Relaxed structures: R-3m Bi2Se3(0001) on P63mc CdBr2(0001) [4H polytype]

1 cell of Bi2Se3(0001) on 1 of CdBr2(0001), with [11-20] along [11-20]; the film is strained by −3.8% and −3.8% in the plane and +3.6% along its normal. The learned potential PET-MAD placed the film on the substrate, for up to three pairs of terminations. DFT then relaxed up to 6 Å on each side of the interface, with the rest of the substrate held and the rest of the film rigid, and the same atoms of each slab alone.

The interface (6 Bi, 8 Br, 4 Cd and 9 Se atoms), relaxed in r2SCAN+rVV10:
27
Lattice="3.99 0 0 -1.995 3.4554 0 0 0 67.2" pbc="T T F"
Br 0 2.3 7.393
Cd 1.996 1.148 8.954
Br 1.995 3.451 10.515
Br 1.995 1.152 13.657
Cd 0 2.304 15.228
Br 0 0 16.798
Br 0 2.304 19.963
Cd 1.995 1.152 21.534
Br 0 0 23.105
Br 2.065 1.119 26.233
Cd 0.075 2.269 27.797
Br -1.916 3.419 29.355
Se 0.149 2.233 32.431
Bi 2.144 1.082 34.057
Se -1.844 3.385 36.05
Bi 0.156 2.231 38.05
Se 2.151 1.079 39.686
Se -1.84 3.383 42.496
Bi 0.156 2.232 44.132
Se 2.15 1.079 46.137
Bi -1.839 3.383 48.14
Se 0.156 2.231 49.776
Se 2.15 1.08 52.587
Bi -1.839 3.384 54.222
Se 0.16 2.234 56.209
Bi 2.157 1.085 58.206
Se -1.832 3.389 59.828

The strained slab of R-3m Bi2Se3(0001) alone (6 Bi and 9 Se atoms), relaxed in r2SCAN+rVV10:
15
Lattice="3.99 0 0 -1.995 3.4554 0 0 0 40.96" pbc="T T F"
Se 0.16 2.228 6.788
Bi 2.155 1.076 8.41
Se -1.831 3.376 10.41
Bi 0.163 2.226 12.394
Se 2.157 1.074 14.03
Se -1.833 3.378 16.84
Bi 0.162 2.227 18.476
Se 2.156 1.074 20.481
Bi -1.833 3.378 22.484
Se 0.162 2.226 24.12
Se 2.156 1.075 26.93
Bi -1.833 3.379 28.566
Se 0.166 2.229 30.553
Bi 2.163 1.08 32.55
Se -1.826 3.384 34.172
